Relaxed crystal structures

Cr2S3 (P6322), relaxed in r2SCAN:
{"group": "P6_322", "cell": {"a": 5.882, "c": 5.545}, "sites": [["Cr", "2b", 0, 0, 0.25], ["Cr", "2c", "1/3", "2/3", 0.25], ["S", "6g", 0.33, 0, 0]]}
